Relaxed structures from a DFT study of P at the Σ5 (310)[001] symmetric tilt grain boundary in fcc Ir

They can include metastable forms and reference structures, such as a clean host or a free molecule. Learned potentials proposed many of the starting structures, and made any amorphous part.

A bicrystal and its third vector (Ir176P), relaxed in r2SCAN:
177
Lattice="7.69 6.0794 0.0024 -7.69 6.0794 0.0024 0 0.0107 27.6532" pbc="T T T"
Ir -0.962 2.52 0.588
Ir 2.882 2.518 0.59
Ir -0.964 8.599 0.591
Ir 2.882 8.599 0.591
Ir -6.731 6.665 1.091
Ir -2.885 6.665 1.089
Ir 0.96 6.665 1.093
Ir 4.804 6.665 1.093
Ir -4.808 4.858 1.807
Ir -0.961 4.859 1.808
Ir 2.882 4.856 1.811
Ir -0.965 10.939 1.81
Ir -2.886 3.009 2.313
Ir 0.961 3.009 2.315
Ir -2.887 9.089 2.315
Ir 0.96 9.089 2.316
Ir -0.96 1.215 2.911
Ir -4.808 7.292 2.918
Ir -0.966 7.295 2.914
Ir 2.882 7.289 2.919
Ir -6.73 5.442 3.536
Ir -2.886 5.442 3.536
Ir 0.957 5.44 3.538
Ir 4.807 5.44 3.536
Ir -0.964 3.629 4.182
Ir 2.882 3.63 4.191
Ir -0.961 9.708 4.184
Ir 2.882 9.709 4.184
Ir 0.96 1.816 4.756
Ir -2.886 7.896 4.756
Ir 0.962 7.896 4.752
Ir 4.802 7.896 4.752
Ir -4.808 6.066 5.358
Ir -0.965 6.066 5.355
Ir 2.882 6.063 5.368
Ir 6.729 6.066 5.355
Ir -2.887 4.252 5.972
Ir 0.955 4.252 5.978
Ir 4.809 4.252 5.976
Ir 0.961 10.331 5.974
Ir -0.959 2.412 6.597
Ir 2.882 2.403 6.61
Ir -0.967 8.492 6.599
Ir 2.882 8.488 6.603
Ir -6.73 6.69 7.181
Ir -2.886 6.69 7.178
Ir 0.943 6.7 7.179
Ir 4.821 6.7 7.179
Ir -0.967 4.846 7.804
Ir -4.808 4.854 7.806
Ir 2.882 4.859 7.779
Ir -0.959 10.925 7.807
Ir -2.894 3.037 8.403
Ir 0.964 3.037 8.428
Ir -2.89 9.117 8.428
Ir 0.969 9.117 8.405
Ir -0.957 1.21 9.018
Ir -0.969 7.289 9.021
Ir 2.882 7.292 9.017
Ir -4.808 7.291 9.062
Ir -6.717 5.475 9.607
Ir -2.899 5.475 9.607
Ir 0.964 5.47 9.576
Ir 4.8 5.47 9.574
Ir -0.972 3.653 10.221
Ir 2.882 3.655 10.206
Ir -0.954 9.732 10.223
Ir 2.882 9.73 10.245
Ir 0.971 1.808 10.879
Ir -2.897 7.888 10.879
Ir 0.958 7.877 10.858
Ir 4.806 7.877 10.858
Ir -0.96 6.096 11.437
Ir 2.882 6.128 11.448
Ir 6.724 6.096 11.437
Ir -4.808 6.101 11.496
Ir -2.871 4.215 11.969
Ir 0.929 4.263 11.959
Ir 4.835 4.263 11.957
Ir 0.945 10.294 11.971
Ir -0.948 2.436 12.68
Ir -0.978 8.516 12.682
Ir 2.882 8.54 12.697
P 2.882 4.025 13.138
Ir -6.845 6.471 13.229
Ir -2.771 6.471 13.227
Ir 0.928 6.636 13.226
Ir 4.836 6.636 13.226
Ir -4.808 7.919 13.902
Ir -2.887 3.557 14.412
Ir 0.962 9.637 14.414
Ir 0.836 3.596 14.456
Ir -2.762 9.675 14.456
Ir -4.808 5.428 14.936
Ir 2.882 5.548 14.885
Ir -0.97 5.511 14.98
Ir 6.734 5.511 14.98
Ir 0.95 1.238 15.632
Ir -2.876 7.317 15.632
Ir 0.965 7.303 15.665
Ir 4.799 7.303 15.665
Ir -0.99 3.07 16.205
Ir 2.882 3.104 16.236
Ir -0.936 9.15 16.208
Ir 2.882 9.132 16.178
Ir -2.894 4.869 16.773
Ir 0.956 4.888 16.815
Ir 4.808 4.888 16.813
Ir 0.968 10.949 16.776
Ir -4.808 6.724 17.411
Ir -0.966 6.723 17.4
Ir 2.882 6.722 17.431
Ir 6.73 6.723 17.4
Ir -2.892 2.457 18.049
Ir 0.961 2.463 18.051
Ir -2.887 8.543 18.051
Ir 0.967 8.536 18.052
Ir -4.808 4.269 18.616
Ir -0.967 4.278 18.626
Ir 2.882 4.277 18.647
Ir -0.958 10.358 18.629
Ir -6.727 6.103 19.223
Ir -2.888 6.103 19.22
Ir 0.972 6.104 19.248
Ir 4.792 6.104 19.248
Ir -0.962 1.837 19.839
Ir -4.808 7.916 19.849
Ir -0.964 7.916 19.841
Ir 2.882 7.924 19.868
Ir -2.881 3.681 20.469
Ir 0.959 3.681 20.475
Ir -2.885 9.761 20.475
Ir 0.956 9.76 20.472
Ir -4.808 5.473 21.038
Ir -0.965 5.479 21.043
Ir 6.729 5.479 21.043
Ir 2.882 5.487 21.071
Ir 0.96 1.237 21.672
Ir -2.886 7.317 21.672
Ir 0.955 7.323 21.682
Ir 4.81 7.323 21.682
Ir -0.961 3.056 22.292
Ir 2.882 3.052 22.288
Ir -0.965 9.135 22.295
Ir 2.882 9.131 22.29
Ir -2.885 4.883 22.891
Ir 0.961 4.886 22.897
Ir 4.803 4.886 22.894
Ir 0.959 10.963 22.893
Ir -4.808 6.696 23.462
Ir -0.964 6.698 23.464
Ir 2.882 6.7 23.474
Ir 6.728 6.698 23.464
Ir -2.884 2.431 24.116
Ir 0.96 2.428 24.109
Ir -2.886 8.508 24.109
Ir 0.959 8.511 24.118
Ir -4.808 4.281 24.73
Ir -0.963 4.282 24.736
Ir 2.882 4.281 24.738
Ir -0.962 10.362 24.738
Ir -6.729 6.077 25.331
Ir -2.886 6.077 25.331
Ir 0.959 6.077 25.338
Ir 4.806 6.077 25.336
Ir -0.963 1.846 25.838
Ir -4.808 7.925 25.842
Ir -0.963 7.926 25.84
Ir 2.882 7.928 25.841
Ir -2.886 3.653 26.562
Ir 0.96 3.652 26.563
Ir -2.885 9.731 26.563
Ir 0.96 9.732 26.564
Ir -4.808 5.589 27.058
Ir -0.965 5.587 27.058
Ir 2.882 5.586 27.063
Ir 6.729 5.587 27.058
